Relaxed structures: I4/mmm Bi2O2Te(103) on P-4m2 AlInAs2(100) [zincblende (110)]

2 cells of Bi2O2Te(103) on 3 of AlInAs2(100), with [010] along [010]; the film is strained by +4.0% and +1.5% in the plane and −2.5% along its normal. The learned potential PET-MAD placed the film on the substrate, for up to three pairs of terminations. DFT then relaxed up to 6 Å on each side of the interface, with the rest of the substrate held and the rest of the film rigid, and the same atoms of each slab alone.

The interface (18 Al, 36 As, 32 Bi, 18 In, 32 O and 16 Te atoms), relaxed in r2SCAN+rVV10:
152
Lattice="4.1398 0 0 0 17.6946 0 0 0 60.48" pbc="T T F"
As 2.068 4.077 7.259
As 2.068 9.975 7.259
As 2.068 15.873 7.259
In 4.138 5.458 7.914
In 4.138 11.357 7.914
In 4.138 17.255 7.914
Al 2.072 2.947 9.441
Al 2.072 8.846 9.441
Al 2.072 14.744 9.441
As 0.001 1.599 9.505
As 0.001 7.498 9.505
As 0.001 13.396 9.505
As 2.074 4.267 11.563
In 0.004 5.884 11.601
As 2.074 10.165 11.563
In 0.004 11.782 11.601
As 2.074 16.063 11.563
In 0.004 17.68 11.601
As 0 1.601 13.646
Al 2.07 2.949 13.646
As 0 7.499 13.646
Al 2.07 8.847 13.646
As 0 13.397 13.646
Al 2.07 14.745 13.646
In 0 0 15.716
As 2.07 4.297 15.716
In 0 5.898 15.716
As 2.07 10.195 15.716
In 0 11.796 15.716
As 2.07 16.094 15.716
As 0 1.601 17.786
Al 2.07 2.949 17.786
As 0 7.499 17.786
Al 2.07 8.847 17.786
As 0 13.397 17.786
Al 2.07 14.745 17.786
In 0 0 19.856
As 2.07 4.297 19.856
In 0 5.898 19.856
As 2.07 10.195 19.856
In 0 11.796 19.856
As 2.07 16.094 19.856
As 0 1.601 21.926
Al 2.07 2.949 21.926
As 0 7.499 21.926
Al 2.07 8.847 21.926
As 0 13.397 21.926
Al 2.07 14.745 21.926
In 0 0 23.996
As 2.07 4.297 23.996
In 0 5.898 23.996
As 2.07 10.195 23.996
In 0 11.796 23.996
As 2.07 16.094 23.996
As 4.069 7.538 25.971
Al 2.008 8.784 25.954
As 4.098 13.462 26.045
Al 1.996 2.978 26.094
As 4.08 1.577 26.173
Al 2.028 14.838 26.164
In 4.125 11.562 27.826
As 1.83 4.605 27.947
As 2.054 10.05 27.997
In 3.912 6.141 28.143
In 4.037 0.097 28.407
As 2.012 16.129 28.369
As 0.218 13.056 29.871
Al 1.435 3.482 30.049
As 3.526 2.152 30.099
Al 2.283 14.272 30.053
Al 1.986 8.907 30.158
As 4.047 7.553 30.351
O 1.449 4.275 31.655
O 2.286 14.167 31.823
Te 2.406 10.305 32.402
Bi 0.571 12.63 32.562
Bi 3.11 3.005 32.777
Bi 1.11 6.29 32.782
Te 1.154 0.761 32.962
Bi 2.807 15.888 33.145
O 3.328 5.726 33.596
O 0.867 15.132 33.849
O 1.049 7.3 35.016
O 2.946 16.137 35.346
Bi 2.855 0.788 35.784
Te 1.067 3.48 35.781
Bi 3.253 6.461 35.83
Bi 1.067 9.605 35.752
Te 2.986 12.245 35.773
Bi 0.86 15.323 36.069
O 3.054 8.694 36.462
O 0.943 17.551 36.562
O 3.011 1.164 37.993
O 0.941 10.012 37.993
Bi 3.013 3.396 38.508
Bi 0.943 12.243 38.508
Te 0.94 6.272 38.673
Te 3.01 15.12 38.673
Bi 0.944 0.355 38.83
Bi 3.014 9.202 38.83
O 0.94 2.566 39.354
O 3.01 11.413 39.354
O 3.011 3.932 40.82
O 0.941 12.78 40.82
Bi 3.013 6.164 41.335
Bi 0.943 15.011 41.335
Te 3.01 0.193 41.5
Te 0.94 9.04 41.5
Bi 0.944 3.123 41.656
Bi 3.014 11.97 41.656
O 0.94 5.334 42.181
O 3.01 14.181 42.181
O 3.011 6.7 43.646
O 0.941 15.548 43.646
Bi 0.943 0.085 44.162
Bi 3.013 8.932 44.162
Te 3.01 2.961 44.327
Te 0.94 11.808 44.327
Bi 0.944 5.891 44.483
Bi 3.014 14.738 44.483
O 0.94 8.102 45.008
O 3.01 16.949 45.008
O 0.941 0.621 46.473
O 3.011 9.468 46.473
Bi 0.943 2.853 46.988
Bi 3.013 11.7 46.988
Te 3.01 5.729 47.154
Te 0.94 14.576 47.154
Bi 0.944 8.659 47.31
Bi 3.014 17.506 47.31
O 3.01 2.023 47.834
O 0.94 10.87 47.834
O 0.953 3.429 49.255
O 3.023 12.276 49.255
Bi 0.849 5.58 49.725
Bi 2.919 14.427 49.725
Te 3.2 8.53 50.007
Te 1.13 17.377 50.007
Bi 2.841 2.535 50.291
Bi 0.771 11.382 50.291
O 2.976 4.843 50.661
O 0.906 13.69 50.661
O 0.885 6.056 52.107
O 2.955 14.904 52.107
Bi 0.628 8.237 52.595
Bi 2.698 17.084 52.595
Te 0.937 2.481 52.735
Te 3.007 11.328 52.735
Bi 2.915 5.248 52.835
Bi 0.845 14.095 52.835
O 2.95 7.385 53.343
O 0.88 16.233 53.343

The strained slab of I4/mmm Bi2O2Te(103) alone (32 Bi, 32 O and 16 Te atoms), relaxed in r2SCAN+rVV10:
80
Lattice="4.1398 0 0 0 17.6946 0 0 0 34.56" pbc="T T F"
O 0.664 4.972 6.819
O 2.834 13.82 6.819
Te 0.807 0.954 7.431
Bi 0.623 7.121 7.354
Te 2.694 9.801 7.431
Bi 2.873 15.969 7.354
Bi 2.454 4.118 7.576
Bi 1.043 12.967 7.575
O 2.715 6.278 8.098
O 0.779 15.126 8.098
O 0.677 7.491 9.53
O 2.822 16.34 9.53
Bi 2.686 0.962 9.911
Bi 0.818 9.808 9.91
Te 0.928 3.799 10.164
Te 2.567 12.646 10.163
Bi 2.718 6.765 10.452
Bi 0.783 15.613 10.452
O 0.79 0.066 10.919
O 2.708 8.912 10.92
O 2.783 1.467 12.363
O 0.714 10.314 12.363
Bi 2.785 3.698 12.878
Bi 0.715 12.546 12.878
Te 0.712 6.575 13.043
Te 2.782 15.422 13.043
Bi 0.716 0.657 13.199
Bi 2.786 9.504 13.199
O 0.712 2.868 13.724
O 2.782 11.716 13.724
O 2.783 4.235 15.19
O 0.714 13.082 15.19
Bi 2.785 6.466 15.705
Bi 0.715 15.314 15.705
Te 2.782 0.495 15.87
Te 0.712 9.343 15.87
Bi 0.716 3.425 16.026
Bi 2.786 12.272 16.026
O 0.712 5.636 16.551
O 2.782 14.484 16.551
O 2.783 7.003 18.016
O 0.714 15.85 18.016
Bi 0.715 0.387 18.531
Bi 2.785 9.234 18.531
Te 2.782 3.263 18.697
Te 0.712 12.111 18.697
Bi 0.716 6.193 18.853
Bi 2.786 15.04 18.853
O 0.712 8.404 19.377
O 2.782 17.252 19.377
O 0.714 0.923 20.843
O 2.783 9.771 20.843
Bi 0.715 3.155 21.358
Bi 2.785 12.002 21.358
Te 2.782 6.031 21.523
Te 0.712 14.879 21.523
Bi 2.786 0.114 21.68
Bi 0.716 8.961 21.68
O 2.782 2.325 22.204
O 0.712 11.172 22.204
O 0.725 3.731 23.625
O 2.795 12.579 23.625
Bi 0.621 5.882 24.094
Bi 2.691 14.729 24.094
Te 2.972 8.832 24.376
Te 0.902 17.679 24.376
Bi 2.613 2.837 24.66
Bi 0.543 11.685 24.66
O 2.748 5.145 25.03
O 0.678 13.993 25.03
O 0.657 6.359 26.477
O 2.727 15.206 26.477
Bi 0.4 8.539 26.965
Bi 2.47 17.386 26.965
Te 0.709 2.783 27.105
Te 2.779 11.63 27.105
Bi 2.687 5.55 27.205
Bi 0.617 14.397 27.205
O 2.722 7.688 27.713
O 0.652 16.535 27.713

The interface (18 Al, 36 As, 32 Bi, 18 In, 32 O and 16 Te atoms), relaxed in r2SCAN+rVV10:
152
Lattice="4.1398 0 0 0 17.6946 0 0 0 60.48" pbc="T T F"
As 4.136 1.471 7.103
As 4.136 7.369 7.103
As 4.136 13.268 7.103
Al 2.066 2.555 7.846
Al 2.066 8.454 7.846
Al 2.066 14.352 7.846
In 0.002 0.035 9.335
In 0.002 5.933 9.335
In 0.002 11.831 9.335
As 2.07 4.321 9.513
As 2.07 10.22 9.513
As 2.07 16.118 9.513
As 0 1.577 11.5
As 0 7.475 11.5
As 0 13.373 11.5
Al 2.07 2.933 11.555
Al 2.07 8.831 11.555
Al 2.07 14.729 11.555
In 0 0 13.598
As 2.07 4.297 13.598
In 0 5.898 13.598
As 2.07 10.195 13.598
In 0 11.796 13.598
As 2.07 16.094 13.598
As 0 1.601 15.668
Al 2.07 2.949 15.668
As 0 7.499 15.668
Al 2.07 8.847 15.668
As 0 13.397 15.668
Al 2.07 14.745 15.668
In 0 0 17.738
As 2.07 4.297 17.738
In 0 5.898 17.738
As 2.07 10.195 17.738
In 0 11.796 17.738
As 2.07 16.094 17.738
As 0 1.601 19.808
Al 2.07 2.949 19.808
As 0 7.499 19.808
Al 2.07 8.847 19.808
As 0 13.397 19.808
Al 2.07 14.745 19.808
In 0 0 21.878
As 2.07 4.297 21.878
In 0 5.898 21.878
As 2.07 10.195 21.878
In 0 11.796 21.878
As 2.07 16.094 21.878
As 0 1.601 23.948
Al 2.07 2.949 23.948
As 0 7.499 23.948
Al 2.07 8.847 23.948
As 0 13.397 23.948
Al 2.07 14.745 23.948
As 2.07 4.319 25.932
In 0 5.854 25.955
As 2.071 10.255 25.983
In 0.001 17.683 26.045
In 0.002 11.863 26.094
As 2.072 16.048 26.089
Al 2.078 8.708 27.88
As 4.136 1.723 28
Al 2.065 3.053 28.013
As 0.006 7.434 27.995
Al 2.077 14.739 28.231
As 0.009 13.367 28.321
As 2.088 9.852 30.008
In 0.019 11.337 30.002
As 2.073 16.457 30.012
As 2.052 4.321 30.08
In 4.119 5.917 30.122
In 0.003 0.423 30.248
O 4.089 11.145 32.214
Te 2.077 15.963 32.618
Te 0.048 7.324 32.663
O 2.064 1.985 32.802
Bi 2.365 9.78 32.826
Bi 2.065 4.07 33.017
Bi 4.13 1.03 33.11
Bi 0 13.169 33.082
O 4.131 3.471 33.777
O 2.067 12.444 33.77
O 4.128 13.426 35.257
O 2.057 4.599 35.378
Bi 2.074 6.881 35.814
Te 4.057 9.566 35.821
Bi 4.125 15.835 35.862
Te 2.058 0.598 36.029
Bi 2.069 12.627 36.002
Bi 4.128 3.804 36.052
O 2.059 14.829 36.549
O 4.118 6.002 36.555
O 2.054 7.258 38.06
O 4.124 16.106 38.06
Bi 4.126 0.643 38.575
Bi 2.056 9.49 38.575
Te 2.053 3.519 38.741
Te 4.123 12.366 38.741
Bi 4.127 6.449 38.897
Bi 2.057 15.296 38.897
O 4.123 8.66 39.421
O 2.053 17.507 39.421
O 4.124 1.179 40.887
O 2.054 10.026 40.887
Bi 4.126 3.411 41.402
Bi 2.056 12.258 41.402
Te 2.053 6.287 41.567
Te 4.123 15.134 41.567
Bi 2.057 0.369 41.723
Bi 4.127 9.217 41.723
O 2.053 2.581 42.248
O 4.123 11.428 42.248
O 4.124 3.947 43.714
O 2.054 12.794 43.714
Bi 4.126 6.179 44.229
Bi 2.056 15.026 44.229
Te 4.123 0.208 44.394
Te 2.053 9.055 44.394
Bi 2.057 3.137 44.55
Bi 4.127 11.985 44.55
O 2.053 5.349 45.075
O 4.123 14.196 45.075
O 4.124 6.715 46.54
O 2.054 15.562 46.54
Bi 2.056 0.099 47.055
Bi 4.126 8.947 47.055
Te 4.123 2.976 47.221
Te 2.053 11.823 47.221
Bi 2.057 5.905 47.377
Bi 4.127 14.753 47.377
O 2.053 8.117 47.901
O 4.123 16.964 47.901
O 2.066 0.675 49.322
O 4.136 9.523 49.322
Bi 1.962 2.826 49.792
Bi 4.032 11.674 49.792
Te 0.174 5.776 50.074
Te 2.244 14.624 50.074
Bi 1.884 8.629 50.358
Bi 3.954 17.476 50.358
O 4.089 2.09 50.728
O 2.019 10.937 50.728
O 1.998 3.303 52.174
O 4.068 12.15 52.174
Bi 1.741 5.483 52.662
Bi 3.811 14.331 52.662
Te 4.12 8.575 52.802
Te 2.05 17.422 52.802
Bi 4.028 2.494 52.902
Bi 1.958 11.342 52.902
O 4.063 4.632 53.41
O 1.993 13.479 53.41
